Relaxed structures from a DFT study of these cases:
- Sn on Ga's site with added H near the interface of amorphous SiO2 on amorphous InGaZnO4
- Sn on Ga's site near the interface of amorphous SiO2 on amorphous InGaZnO4

They can include metastable forms and reference structures, such as a clean host or a free molecule. Learned potentials proposed many of the starting structures, and made any amorphous part.

A periodic cell (Ga19HIn20O150Si35SnZn20), relaxed in r2SCAN:
246
Lattice="11 0 0 0 11 0 0 0 26.3236" pbc="T T T"
O 6.886 4.534 0.025
Si 9.331 10.052 0.128
O 4.757 10.28 0.09
O 7.636 9.947 0.173
O 6.732 1.874 0.393
O 9.773 0.526 0.454
O 1.552 7.462 0.539
Zn 8.86 2.128 0.64
O 4.643 3.74 0.583
Zn 0.46 5.762 0.639
Ga 6.301 0.144 0.733
O 2.166 2.496 0.755
O 2.108 10.421 0.833
In 5.402 5.788 0.932
O 9.553 6.007 1.024
O 6.636 7.463 1.192
O 10.001 9.014 1.212
In 8.636 7.542 1.94
Ga 0.945 8.698 1.935
Zn 3.013 3.87 2.007
In 1.927 0.995 2.226
O 9.08 3.202 2.209
O 1.091 4.726 2.244
O 6.107 10.757 2.494
O 4.337 5.391 2.694
Zn 4.67 9.35 2.701
O 2.749 8.433 2.845
Ga 10.706 3.609 2.916
O 6.044 2.821 3.113
O 0.009 7.452 3.12
O 0.785 10.233 3.161
O 3.562 10.914 3.32
O 0.497 2.017 3.37
O 3.188 2.525 3.467
Zn 7.916 2.458 3.526
O 8.198 8.493 3.728
Ga 5.615 4.483 3.763
Zn 3.708 6.973 3.761
Zn 7.45 10.248 3.864
In 5.091 1.193 3.99
O 7.071 5.596 3.979
Zn 0.834 5.887 3.981
O 8.63 0.746 4.23
O 5.182 8.196 4.25
Ga 2.308 9.823 4.16
O 10.365 4.534 4.538
In 10.703 0.573 4.672
In 10.009 8.133 4.829
Zn 6.868 7.372 4.894
O 2.487 6.125 4.997
Ga 2.626 2.212 5.201
O 6.194 10.859 5.265
O 1.831 0.556 5.413
O 4.825 4.517 5.423
O 7.363 2.99 5.467
In 8.331 4.896 5.566
O 2.757 9.001 5.713
O 10.681 9.793 5.777
O 4.341 1.882 5.937
O 8.663 6.941 5.946
Zn 5.059 9.322 5.954
O 0.293 6.979 6.136
O 10.172 1.837 6.312
O 1.942 3.561 6.325
Zn 10.928 3.64 6.281
Ga 3.273 4.969 6.319
In 7.989 1.147 6.359
Ga 2.012 7.507 6.532
Ga 5.709 3.382 6.663
O 6.218 7.907 6.916
O 9.593 4.721 7.337
In 2.077 10.478 7.258
O 6.829 4.733 7.393
O 8.226 10.39 7.421
O 3.272 6.433 7.47
Ga 10.083 6.597 7.526
O 6.232 1.746 7.628
Zn 10.093 9.771 7.634
O 4.296 10.151 7.596
Ga 4.572 0.967 7.702
O 4.103 3.899 7.892
Ga 7.553 8.735 7.886
O 2.812 1.284 8.243
Zn 5.394 6.678 8.222
O 1.645 8.585 8.156
Zn 10.46 1.654 8.319
O 9.267 8.079 8.354
O 0.38 10.966 8.418
O 8.575 2.126 8.495
Ga 2.455 3.067 8.456
Ga 8.03 3.958 8.59
O 0.623 3.218 8.824
O 0.454 6.114 8.789
Ga 6.922 1.407 9.466
In 2.299 6.995 9.458
O 4.337 7.735 9.594
O 6.855 9.098 9.58
O 5.101 0.74 9.738
Ga 10.774 4.654 9.672
Zn 4.937 4.168 9.799
In 4.757 9.687 9.774
O 6.702 3.239 9.882
O 8.926 4.938 9.915
O 6.141 5.863 9.943
Zn 0.941 9.709 9.948
O 3.206 3.129 10.255
O 3.478 5.681 10.664
O 2.773 10.212 10.677
In 8.44 9.506 10.839
O 10.307 10.386 10.78
In 3.131 1.2 10.94
O 7.726 0.687 11.013
Ga 7.72 5.979 11.039
O 1.307 8.061 11.086
O 0.539 5.003 11.334
Ga 4.917 6.79 11.266
O 9.784 2.616 11.382
Zn 2.41 4.348 11.548
O 8.912 7.349 11.546
Ga 10.553 0.965 11.734
In 7.756 2.86 11.761
O 1.258 1.645 11.942
H 6.375 7.097 11.976
O 4.555 8.707 12.068
O 5.715 2.592 12.312
In 0.082 6.904 12.316
O 7.477 4.815 12.474
Zn 10.628 3.868 12.638
In 2.53 8.961 12.684
O 7.536 9.473 12.773
O 3.606 1.167 13.032
Zn 7.9 0.379 13.22
O 4.466 5.784 13.166
O 9.891 0.124 13.311
O 2.071 6.907 13.44
Si 5.087 1.673 13.508
O 2.355 4.212 13.487
Zn 8.463 7.843 13.49
O 10.151 5.542 13.649
O 10.321 8.447 13.591
Sn 5.69 9.274 13.607
O 5.948 0.277 13.688
O 1.296 10.21 13.774
O 8.189 2.201 13.895
In 5.904 4.362 13.862
Si 3.015 5.668 13.947
In 1.871 2.05 13.97
Si 10.737 9.937 14.081
O 10.831 2.707 14.163
O 6.714 7.842 14.562
O 3.954 9.219 14.649
O 5.046 2.671 14.744
Si 9.399 2.567 14.931
Si 9.741 5.454 15.214
O 9.037 4.038 15.527
O 3.314 5.685 15.547
O 8.675 6.666 15.516
O 6.35 5.348 15.558
O 10.233 10.04 15.628
Si 7.037 6.743 15.751
O 2.138 2.002 15.938
O 0.045 5.624 16.14
O 9.581 1.544 16.162
Si 3.972 9.706 16.222
O 5.311 10.611 16.303
Si 9.413 0.007 16.628
O 7.821 10.707 16.594
O 2.659 10.512 16.659
O 4.38 3.762 17.071
Si 3.543 5.121 17.052
Si 2.43 1.056 17.176
O 6.64 7.385 17.172
O 4.207 8.477 17.218
Si 6.443 0.184 17.302
O 6.273 1.79 17.411
O 2.062 4.904 17.697
Si 0.548 5.468 17.659
O 3.754 1.453 18.04
Si 4.938 2.554 17.956
O 4.405 6.108 18.021
Si 5.231 7.484 17.977
O 9.953 10.772 18.126
O 1.209 1.106 18.229
O 0.528 6.961 18.299
O 10.545 4.51 18.505
O 6.326 10.547 18.787
Si 10.882 0.734 19.038
O 9.982 2.048 19.345
O 5.342 3.117 19.427
O 5.692 8.063 19.427
Si 1.097 7.349 19.749
O 2.551 8.065 19.657
Si 10.302 3.559 19.792
Si 5.792 9.603 19.975
O 0.286 0.004 20.413
O 4.266 9.941 20.415
O 3.102 4.013 20.453
O 0.099 8.374 20.505
O 1.268 5.997 20.608
O 0.636 3.476 20.694
Si 4.685 3.855 20.687
O 9.101 4.132 20.74
O 5.246 5.365 20.893
Si 3.265 8.786 20.931
Si 1.743 4.548 21.116
Si 0.546 9.709 21.324
O 6.679 9.785 21.304
O 4 7.63 21.812
O 2.099 9.53 21.764
O 4.952 3.002 22.032
Si 4.991 6.39 22.118
Si 8.81 3.952 22.322
O 6.454 6.947 22.474
O 7.531 3.005 22.555
O 1.906 4.684 22.712
O 10.733 9.86 22.687
Si 6.69 10.353 22.841
O 6.024 0.825 22.924
O 8.869 8.024 22.884
Si 6.088 2.425 23.02
O 10.152 3.41 23.04
O 8.515 5.388 23.082
O 8.262 10.581 23.199
Si 7.829 6.865 23.274
O 4.364 5.525 23.365
Si 9.393 9.465 23.449
Si 2.905 5.035 23.919
O 6.003 9.344 23.876
O 5.762 2.907 24.533
Si 10.57 3.41 24.613
O 2.349 6.333 24.733
O 0.737 2.318 24.849
O 2.956 3.678 24.816
O 7.566 6.912 24.883
O 9.729 9.395 25.02
O 2.833 9.069 25.098
O 3.001 0.906 25.152
O 10.913 4.896 25.216
O 9.133 3.14 25.358
Si 2.246 2.347 25.461
In 8.713 5.242 25.665
Si 2.746 7.556 25.724
In 6.171 8.441 25.677
Si 3.158 10.456 25.921
Si 5.95 3.2 26.112
O 4.301 7.258 26.199

A periodic cell (Ga19HIn20O150Si35SnZn20, charge +2), relaxed in r2SCAN:
246
Lattice="11 0 0 0 11 0 0 0 26.3236" pbc="T T T"
O 6.888 4.554 0.013
Si 9.335 10.099 0.127
O 4.733 10.278 0.106
O 7.642 9.981 0.183
O 6.72 1.899 0.397
O 9.784 0.561 0.511
O 1.557 7.471 0.504
Zn 8.843 2.154 0.577
O 4.644 3.763 0.571
Zn 0.461 5.788 0.564
Ga 6.284 0.162 0.714
O 2.146 2.494 0.716
O 2.068 10.399 0.798
In 5.412 5.809 0.925
O 9.557 6.024 1
O 6.626 7.498 1.179
O 10.009 9.037 1.184
Zn 3.019 3.875 1.934
In 8.628 7.577 1.879
Ga 0.926 8.741 1.856
In 1.879 1.001 2.169
O 9.076 3.241 2.16
O 1.087 4.74 2.18
O 6.062 10.803 2.485
Zn 4.619 9.387 2.633
O 4.315 5.419 2.68
Ga 10.71 3.63 2.845
O 2.733 8.462 2.804
O 10.998 7.495 3.08
O 0.733 10.262 3.126
O 6.027 2.861 3.17
O 3.509 10.941 3.296
O 0.498 2.058 3.364
Zn 7.876 2.482 3.412
O 3.172 2.554 3.411
Zn 3.68 7.004 3.723
O 8.171 8.546 3.671
Ga 5.563 4.525 3.779
Zn 0.841 5.92 3.846
Zn 7.416 10.294 3.829
O 7.03 5.64 3.906
In 5.03 1.22 3.965
Ga 2.257 9.836 4.107
O 8.555 0.842 4.208
O 5.15 8.243 4.236
O 10.376 4.554 4.488
In 10.637 0.619 4.623
Zn 6.842 7.414 4.831
In 9.976 8.171 4.766
O 2.426 6.158 4.938
Ga 2.528 2.231 5.109
In 8.419 4.949 5.348
O 6.187 10.924 5.267
O 1.738 0.58 5.376
O 4.78 4.604 5.45
O 7.29 3.181 5.615
O 2.627 9.026 5.681
O 10.514 9.862 5.746
O 4.236 1.906 5.875
O 8.595 6.971 5.875
Zn 5.063 9.331 5.907
O 0.196 7.026 6.118
In 7.891 1.225 6.316
O 10.084 1.869 6.288
O 1.864 3.562 6.269
Zn 10.861 3.658 6.28
Ga 3.164 4.977 6.27
Ga 1.921 7.514 6.461
Ga 5.657 3.526 6.717
O 6.178 7.946 6.966
In 1.963 10.497 7.195
O 9.436 4.771 7.295
O 3.076 6.409 7.425
Ga 9.981 6.639 7.485
O 4.252 10.164 7.495
O 8.087 10.53 7.55
Ga 4.488 0.993 7.559
O 6.116 1.837 7.607
Zn 9.963 9.866 7.588
O 6.555 4.913 7.714
O 3.989 3.896 7.891
Ga 7.5 8.806 7.892
O 2.752 1.237 8.216
O 1.615 8.621 8.164
Zn 10.351 1.673 8.292
Zn 5.603 6.592 8.332
O 9.21 8.142 8.313
Ga 2.385 3.017 8.416
O 0.285 10.992 8.416
O 8.482 2.206 8.462
Ga 7.965 4.017 8.573
O 0.56 3.228 8.757
O 0.341 6.148 8.77
In 2.268 6.918 9.345
Ga 6.843 1.419 9.377
In 4.739 9.611 9.543
Ga 10.761 4.656 9.632
O 4.332 7.622 9.565
O 6.816 9.02 9.627
O 5.052 0.674 9.691
Zn 4.846 4.064 9.785
Zn 0.858 9.599 9.82
O 6.628 3.256 9.927
O 8.929 4.865 9.942
O 3.14 3.021 10.234
O 6.247 6.071 10.458
O 3.423 5.543 10.58
O 2.817 10.087 10.635
In 8.393 9.583 10.827
O 7.678 0.643 10.868
In 3.185 1.094 10.897
O 10.338 10.273 10.852
O 1.284 7.95 11.008
Ga 7.904 5.819 11.203
O 0.513 4.932 11.319
Ga 4.73 6.674 11.309
O 9.791 2.475 11.41
Zn 2.341 4.221 11.514
In 7.756 2.661 11.741
O 8.938 7.278 11.672
Ga 10.617 0.864 11.772
O 1.321 1.539 11.947
O 4.616 8.455 12.18
In 0.114 6.838 12.313
O 5.752 2.457 12.35
In 2.491 8.944 12.445
Zn 10.55 3.806 12.609
O 7.635 4.621 12.589
O 7.651 9.463 12.854
O 3.64 1.013 13.022
O 4.6 5.704 13.085
O 10.015 0.039 13.391
O 2.244 6.893 13.387
Si 5.093 1.55 13.528
O 2.464 4.164 13.462
Zn 8.03 0.254 13.614
Zn 8.599 7.815 13.574
Sn 5.787 9.188 13.592
O 10.236 5.482 13.656
O 10.461 8.364 13.668
O 5.963 0.154 13.777
O 1.445 10.088 13.81
In 6.006 4.202 13.894
Si 3.135 5.608 13.887
In 1.922 2.004 13.955
O 8.242 2.109 13.995
O 10.888 2.678 14.141
Si 10.88 9.854 14.151
O 6.698 7.659 14.441
O 5.043 2.556 14.756
H 3.639 8.105 14.886
O 4.038 8.997 14.89
Si 9.495 2.531 14.973
Si 9.81 5.42 15.216
O 3.469 5.714 15.486
O 8.701 6.623 15.454
O 9.122 4.004 15.553
O 6.404 5.236 15.576
Si 7.063 6.649 15.712
O 10.362 9.986 15.694
O 2.168 1.951 15.923
O 0.096 5.666 16.135
O 9.737 1.509 16.191
O 5.385 10.561 16.332
Si 4.045 9.703 16.472
O 7.907 10.733 16.507
O 2.701 10.497 16.724
Si 9.521 10.978 16.659
O 4.417 3.723 17.023
Si 3.634 5.111 17.014
O 6.663 7.398 17.075
Si 2.448 1.066 17.205
Si 6.548 0.168 17.308
O 6.316 1.76 17.419
O 4.259 8.48 17.443
O 2.138 4.954 17.62
Si 0.613 5.496 17.653
O 3.79 1.447 18.043
Si 4.98 2.544 17.955
O 4.529 6.059 17.992
Si 5.353 7.431 18.041
O 1.22 1.11 18.236
O 9.972 10.757 18.179
O 0.581 6.982 18.296
O 10.628 4.507 18.475
O 6.469 10.472 18.758
Si 10.898 0.753 19.075
O 9.993 2.07 19.328
O 5.376 3.145 19.405
O 5.899 7.988 19.457
O 2.607 8.023 19.669
Si 10.342 3.578 19.777
Si 1.132 7.356 19.762
Si 5.92 9.552 19.975
O 4.37 9.873 20.322
O 3.132 4.057 20.399
O 0.313 0.049 20.451
O 0.163 8.414 20.502
O 1.251 5.989 20.603
O 0.677 3.46 20.672
Si 4.708 3.879 20.67
O 9.143 4.184 20.702
O 5.287 5.38 20.892
Si 3.332 8.783 20.911
Si 1.771 4.548 21.097
Si 0.617 9.74 21.335
O 6.764 9.798 21.309
O 2.188 9.587 21.715
O 4.049 7.642 21.82
O 4.947 3.011 22.01
Si 5.035 6.396 22.126
Si 8.83 4.004 22.283
O 7.527 3.087 22.508
O 6.489 6.975 22.479
O 1.954 4.673 22.688
O 10.828 9.855 22.715
Si 6.768 10.402 22.834
O 6.085 0.865 22.882
O 8.905 8.077 22.883
Si 6.109 2.464 22.99
O 10.161 3.428 22.994
O 8.565 5.436 23.059
O 8.343 10.645 23.165
Si 7.874 6.908 23.265
O 4.402 5.527 23.366
Si 9.453 9.511 23.441
Si 2.94 5.024 23.904
O 6.076 9.409 23.88
O 5.78 2.923 24.512
Si 10.571 3.418 24.566
O 2.368 6.314 24.72
O 0.733 2.322 24.805
O 2.976 3.662 24.794
O 7.602 6.944 24.876
O 9.75 9.465 25.019
O 2.989 0.894 25.133
O 2.841 9.063 25.063
O 10.91 4.901 25.179
O 9.126 3.151 25.303
Si 2.239 2.34 25.419
In 8.718 5.252 25.636
Si 2.758 7.551 25.693
In 6.184 8.455 25.653
Si 3.141 10.445 25.896
Si 5.949 3.224 26.09
O 4.313 7.268 26.177

A periodic cell (Ga19HIn20O150Si35SnZn20), relaxed in r2SCAN:
246
Lattice="11 0 0 0 11 0 0 0 26.3236" pbc="T T T"
Si 9.308 10.105 0.094
O 4.743 10.316 0.05
O 7.615 10.002 0.168
O 9.762 0.574 0.435
O 6.711 1.921 0.417
O 1.538 7.509 0.518
Zn 8.832 2.163 0.619
O 4.628 3.787 0.574
Zn 0.457 5.81 0.566
Ga 6.267 0.185 0.725
O 2.149 2.534 0.721
O 2.095 10.457 0.818
In 5.393 5.831 0.936
O 9.556 6.058 0.987
O 6.636 7.497 1.152
O 9.991 9.059 1.159
In 8.629 7.587 1.907
Ga 0.899 8.754 1.902
Zn 2.995 3.906 1.977
O 9.028 3.308 2.144
In 1.896 1.043 2.191
O 1.071 4.781 2.183
O 6.033 10.817 2.484
O 4.279 5.454 2.68
Zn 4.6 9.417 2.692
Ga 10.67 3.677 2.834
O 2.681 8.494 2.832
O 5.962 2.896 3.137
O 10.932 7.532 3.102
O 0.705 10.279 3.152
O 0.428 2.07 3.278
O 3.503 10.959 3.343
O 3.13 2.539 3.415
Zn 7.831 2.603 3.45
Zn 3.645 7.035 3.749
O 8.133 8.575 3.656
Ga 5.546 4.562 3.783
Zn 7.438 10.345 3.803
O 6.996 5.699 3.893
Zn 0.802 5.961 3.874
In 5.027 1.254 4.019
O 8.531 0.921 4.142
Ga 2.232 9.882 4.151
O 5.101 8.28 4.254
O 10.309 4.643 4.431
In 10.61 0.658 4.594
Zn 6.818 7.474 4.847
In 9.932 8.229 4.807
O 2.383 6.22 4.959
Ga 2.506 2.218 5.144
O 6.225 10.942 5.259
O 1.683 0.568 5.407
O 4.751 4.618 5.431
In 8.36 5.008 5.392
O 7.29 3.209 5.515
O 2.578 9.07 5.719
O 10.087 10.005 5.755
O 4.178 1.847 5.921
O 8.58 7.011 5.881
Zn 5.056 9.411 5.937
O 1.771 3.64 6.053
O 10.116 1.945 6.21
Zn 10.84 3.748 6.203
O 0.189 7.151 6.167
In 7.938 1.268 6.267
Ga 3.1 4.964 6.251
Ga 1.932 7.56 6.531
Ga 5.593 3.545 6.749
O 6.19 8.002 6.881
O 9.477 4.828 7.27
In 2.058 10.547 7.292
O 3.142 6.446 7.418
O 6.15 1.879 7.518
Ga 9.989 6.693 7.53
O 4.235 10.166 7.544
O 6.571 4.943 7.629
Ga 4.554 0.976 7.715
Zn 9.905 9.991 7.684
O 3.907 3.96 7.757
O 7.895 10.68 7.786
Zn 5.311 6.535 7.977
Ga 7.434 8.826 7.96
Zn 10.502 1.795 8.218
O 1.657 8.647 8.23
O 8.595 2.234 8.314
O 9.193 8.235 8.277
O 0.322 0.056 8.372
O 2.818 1.312 8.397
Ga 2.55 3.121 8.649
Ga 7.95 4.006 8.552
O 0.702 3.314 8.819
O 0.35 6.206 8.813
Ga 7.081 1.178 9.152
In 2.293 6.977 9.437
O 4.463 7.525 9.468
O 5.199 0.619 9.617
Ga 10.773 4.698 9.677
O 6.856 8.874 9.709
O 6.781 3.089 9.817
In 4.823 9.545 9.829
O 8.921 4.885 9.882
Zn 1.002 9.624 9.95
O 3.366 3.133 10.394
O 7.81 0.513 10.735
Zn 5.208 3.867 10.658
O 2.896 10.11 10.703
O 3.249 5.735 10.838
O 10.415 10.269 10.805
In 3.197 1.114 10.879
O 6.168 5.666 10.9
In 8.504 9.427 10.871
O 1.406 8.028 11.146
O 9.837 2.45 11.328
Ga 7.967 5.691 11.323
Ga 4.734 6.756 11.276
O 0.432 4.917 11.401
In 7.799 2.451 11.575
Zn 2.276 4.252 11.612
O 9.031 7.166 11.589
Ga 10.668 0.863 11.719
O 1.352 1.594 11.861
O 4.688 8.48 12.052
O 5.789 2.678 12.255
In 0.212 6.854 12.379
Zn 10.223 3.908 12.632
O 8.078 4.327 12.616
In 2.641 8.935 12.769
O 7.78 9.364 12.812
O 3.668 1.255 12.977
O 9.946 0.127 13.339
O 6.023 0.248 13.325
O 4.571 5.861 13.277
Si 5.185 1.64 13.4
Zn 7.965 0.161 13.549
O 2.522 4.168 13.535
O 2.132 6.845 13.51
Zn 8.616 7.73 13.5
O 10.448 8.413 13.618
O 1.324 10.283 13.73
O 10.207 5.615 13.789
H 5.338 6.19 13.793
In 1.911 1.983 13.924
Sn 5.836 9.112 13.858
Si 3.066 5.624 14.038
O 8.253 2.049 14.132
O 10.898 2.697 14.062
Si 10.797 9.922 14.086
O 7.079 6.79 14.171
In 6.88 3.76 14.393
O 3.712 9.307 14.628
O 5.335 2.464 14.752
Si 9.605 2.458 14.988
Si 9.912 5.395 15.353
O 9.162 3.941 15.526
O 3.385 5.699 15.616
O 10.236 9.976 15.628
Si 7.246 6.424 15.759
O 2.163 1.974 15.909
O 6.577 4.99 15.947
O 8.879 6.473 15.987
O 9.844 1.481 16.231
O 0.296 5.392 16.156
Si 3.873 9.726 16.184
O 5.234 10.649 16.276
O 7.838 10.816 16.485
Si 9.458 10.958 16.642
O 6.574 7.465 16.801
O 2.592 10.505 16.766
O 4.388 3.715 17.047
Si 3.634 5.114 17.105
Si 6.424 0.2 17.22
Si 2.397 1.067 17.193
O 4.176 8.48 17.163
O 6.262 1.799 17.399
Si 0.657 5.382 17.72
O 2.197 4.926 17.847
Si 5.298 7.518 17.806
Si 4.923 2.53 17.971
O 4.565 6.099 17.99
O 3.716 1.461 18.074
O 1.147 1.17 18.216
O 9.932 10.712 18.159
O 0.494 6.896 18.288
O 10.628 4.412 18.513
O 6.396 10.558 18.706
Si 10.859 0.715 19.046
O 5.856 8.064 19.24
O 9.937 2.003 19.397
O 5.326 3.097 19.438
O 2.541 7.982 19.605
Si 1.071 7.31 19.729
Si 10.316 3.509 19.818
Si 5.847 9.578 19.858
O 4.294 9.86 20.24
O 0.313 10.99 20.406
O 3.103 4.039 20.484
O 0.106 8.366 20.48
O 1.205 5.962 20.605
O 0.646 3.422 20.73
Si 4.683 3.844 20.697
O 9.113 4.14 20.726
Si 3.292 8.745 20.826
O 5.293 5.334 20.893
Si 1.725 4.534 21.131
O 6.664 9.779 21.232
Si 0.588 9.689 21.3
O 4.044 7.619 21.725
O 2.156 9.512 21.681
O 4.925 2.989 22.046
Si 5.017 6.383 22.087
Si 8.799 3.971 22.304
O 7.51 3.039 22.54
O 6.469 6.958 22.452
O 1.883 4.71 22.723
O 10.807 9.824 22.687
Si 6.724 10.359 22.762
O 6.053 0.827 22.884
O 8.894 8.036 22.851
Si 6.084 2.425 23.012
O 10.134 3.414 23.02
O 8.522 5.407 23.064
O 8.31 10.6 23.055
O 4.358 5.552 23.342
Si 7.845 6.888 23.25
Si 9.419 9.485 23.393
O 6.076 9.358 23.831
Si 2.904 5.063 23.909
O 5.756 2.889 24.533
Si 10.556 3.435 24.588
O 2.352 6.356 24.733
O 0.728 2.349 24.819
O 2.965 3.701 24.797
O 7.579 6.946 24.858
O 9.686 9.462 24.978
O 2.982 0.934 25.125
O 2.816 9.102 25.076
O 10.899 4.926 25.176
O 9.121 3.172 25.339
Si 2.236 2.378 25.431
In 8.698 5.269 25.649
In 6.177 8.475 25.645
Si 2.74 7.592 25.712
Si 3.14 10.489 25.897
Si 5.932 3.236 26.102
O 4.294 7.304 26.19
O 6.862 4.575 26.316

A periodic cell (Ga19HIn20O150Si35SnZn20, charge +1, net moment 1 μB), relaxed in r2SCAN:
246
Lattice="11 0 0 0 11 0 0 0 26.3236" pbc="T T T"
O 6.852 4.561 0.001
Si 9.307 10.097 0.095
O 4.712 10.296 0.11
O 7.612 9.994 0.155
O 9.761 0.563 0.45
O 6.705 1.912 0.422
O 1.533 7.495 0.512
Zn 8.825 2.149 0.616
O 4.616 3.776 0.591
Zn 0.465 5.798 0.55
Ga 6.263 0.173 0.722
O 2.129 2.524 0.724
O 2.049 10.434 0.817
In 5.39 5.823 0.941
O 9.568 6.036 1.004
O 6.649 7.48 1.156
O 9.984 9.05 1.164
In 8.64 7.568 1.921
Ga 0.886 8.762 1.879
Zn 2.999 3.898 1.967
O 9.044 3.303 2.135
In 1.873 1.037 2.185
O 1.083 4.781 2.18
O 6.037 10.828 2.489
Zn 4.583 9.427 2.632
O 4.28 5.455 2.687
Ga 10.679 3.684 2.829
O 2.657 8.491 2.818
O 10.922 7.538 3.1
O 5.976 2.912 3.151
O 0.682 10.279 3.166
O 0.451 2.092 3.32
O 3.488 10.959 3.322
O 3.144 2.538 3.409
Zn 7.838 2.605 3.432
Zn 3.64 7.04 3.722
O 8.128 8.566 3.671
Ga 5.552 4.576 3.783
Zn 0.814 5.973 3.842
Zn 7.436 10.344 3.797
O 7.004 5.719 3.906
In 5.02 1.258 3.993
O 8.525 0.929 4.135
Ga 2.228 9.871 4.129
O 5.089 8.296 4.208
O 10.316 4.657 4.433
In 10.595 0.662 4.593
Zn 6.8 7.489 4.826
In 9.936 8.249 4.803
O 2.381 6.229 4.959
Ga 2.485 2.217 5.116
O 6.225 10.954 5.263
O 1.66 0.571 5.41
O 4.757 4.624 5.434
In 8.376 5.031 5.382
O 7.303 3.232 5.546
O 2.62 9.089 5.71
O 10.017 10.027 5.769
O 4.153 1.827 5.907
O 8.606 7.029 5.944
Zn 5.031 9.424 5.877
O 1.773 3.631 6.066
O 10.089 1.943 6.231
Zn 10.837 3.739 6.179
Ga 3.101 4.954 6.239
O 0.199 7.213 6.186
In 7.92 1.261 6.252
Ga 1.961 7.564 6.492
Ga 5.629 3.571 6.742
O 6.167 8.014 6.841
O 9.48 4.82 7.29
In 2.055 10.568 7.268
O 3.153 6.442 7.408
O 6.162 1.895 7.514
Ga 9.968 6.725 7.508
O 4.255 10.188 7.53
O 6.58 4.974 7.633
Ga 4.556 1.016 7.657
Zn 9.898 10.015 7.685
O 3.924 3.958 7.76
O 7.875 10.703 7.838
Zn 5.289 6.532 7.926
Ga 7.421 8.828 7.907
Zn 10.51 1.802 8.213
O 1.715 8.665 8.226
O 0.332 0.056 8.392
O 2.842 1.304 8.432
O 8.607 2.228 8.401
O 9.176 8.266 8.351
Ga 7.972 4.02 8.501
Ga 2.562 3.123 8.64
O 0.717 3.313 8.826
O 0.321 6.239 8.809
Ga 7.083 1.147 9.166
In 2.279 6.957 9.402
O 4.465 7.5 9.472
O 5.227 0.621 9.626
Ga 10.776 4.705 9.635
In 4.776 9.548 9.624
O 6.812 8.866 9.662
O 6.747 3.111 9.78
O 8.916 4.872 9.896
Zn 1.008 9.616 9.892
O 3.375 3.138 10.413
Zn 5.198 3.854 10.644
In 8.533 9.332 10.712
O 2.931 10.077 10.713
In 3.245 1.097 10.85
O 10.411 10.217 10.794
O 7.83 0.529 10.86
O 3.22 5.764 10.857
O 6.169 5.638 10.979
O 1.372 8.02 11.116
O 9.922 2.44 11.316
Ga 7.981 5.716 11.296
Ga 4.733 6.731 11.252
In 7.891 2.595 11.427
O 0.43 4.941 11.367
Zn 2.269 4.264 11.591
Ga 10.715 0.826 11.662
O 8.964 7.219 11.684
O 1.396 1.534 11.876
O 4.721 8.464 12.05
O 5.902 2.673 12.313
In 0.189 6.861 12.365
Zn 10.308 3.887 12.617
O 8.154 4.369 12.592
In 2.618 8.904 12.673
O 7.636 9.39 12.671
O 3.72 1.285 12.975
Zn 8.047 0.281 13.072
O 10.025 0.107 13.306
O 4.473 5.942 13.303
O 6.052 0.252 13.434
Si 5.214 1.673 13.438
O 2.441 4.198 13.529
O 2.074 6.897 13.538
Sn 5.806 9.265 13.537
Zn 8.623 7.93 13.563
O 10.458 8.438 13.634
O 10.25 5.579 13.755
O 1.427 10.21 13.789
In 1.926 2.028 13.898
H 5.233 5.834 13.945
Si 2.994 5.652 14.045
O 8.287 1.996 14.078
O 10.902 2.734 14.119
Si 10.871 9.934 14.102
In 6.948 3.706 14.288
O 4.067 9.256 14.561
O 6.919 8.011 14.68
O 5.377 2.486 14.796
Si 9.582 2.445 14.983
O 6.343 5.495 15.013
Si 9.81 5.395 15.276
O 9.006 3.95 15.463
O 3.307 5.672 15.632
O 10.333 10.027 15.639
O 8.716 6.538 15.667
Si 7.092 6.731 15.694
O 2.236 1.979 15.866
O 0.101 5.424 16.201
Si 4.097 9.717 16.152
O 5.44 10.625 16.228
O 9.835 1.522 16.262
O 2.783 10.502 16.615
O 7.943 10.766 16.618
Si 9.546 10.973 16.681
Si 2.509 1.044 17.119
O 4.529 3.8 17.061
Si 3.543 5.068 17.119
O 4.34 8.446 17.093
O 6.592 7.06 17.168
Si 6.53 0.201 17.284
O 6.361 1.809 17.422
Si 0.592 5.353 17.729
O 2.086 4.731 17.754
O 3.822 1.468 17.986
Si 5.01 2.555 17.964
Si 5.223 7.42 17.97
O 4.294 6.118 18.106
O 1.28 1.082 18.161
O 10.071 10.684 18.168
O 0.594 6.882 18.27
O 10.544 4.448 18.557
O 6.348 10.54 18.747
Si 0.001 0.69 19.042
O 10.062 1.972 19.358
O 5.367 3.091 19.449
O 5.741 8.06 19.364
O 2.575 8.046 19.623
Si 1.124 7.326 19.725
Si 10.319 3.485 19.839
Si 5.806 9.596 19.938
O 3.118 4.014 20.443
O 4.272 9.912 20.359
O 0.462 10.988 20.404
O 0.127 8.366 20.46
O 1.276 5.977 20.59
O 0.655 3.45 20.735
Si 4.693 3.832 20.705
O 9.076 4.038 20.73
O 5.293 5.325 20.907
Si 3.294 8.749 20.906
Si 1.761 4.539 21.122
Si 0.602 9.674 21.317
O 6.674 9.784 21.273
O 4.043 7.594 21.763
O 2.137 9.444 21.786
O 4.913 2.974 22.05
Si 5.029 6.367 22.116
Si 8.784 3.931 22.32
O 6.481 6.955 22.456
O 7.489 3.015 22.578
O 10.748 9.861 22.647
O 1.929 4.704 22.708
Si 6.693 10.351 22.814
O 6.013 0.813 22.918
O 8.893 8.031 22.859
Si 6.057 2.411 23.038
O 10.129 3.384 23.022
O 8.53 5.391 23.033
O 8.269 10.592 23.134
Si 7.86 6.866 23.25
O 4.389 5.528 23.372
Si 9.401 9.482 23.409
Si 2.924 5.045 23.92
O 6.018 9.341 23.855
O 5.72 2.881 24.551
Si 10.551 3.416 24.59
O 2.361 6.339 24.733
O 0.721 2.328 24.819
O 2.958 3.681 24.802
O 7.594 6.918 24.858
O 9.713 9.452 24.985
O 2.975 0.915 25.143
O 2.814 9.088 25.081
O 10.896 4.909 25.171
O 9.113 3.159 25.339
Si 2.225 2.36 25.435
In 8.698 5.249 25.674
Si 2.741 7.577 25.713
In 6.185 8.446 25.654
Si 3.121 10.469 25.913
Si 5.917 3.225 26.117
O 4.294 7.294 26.199
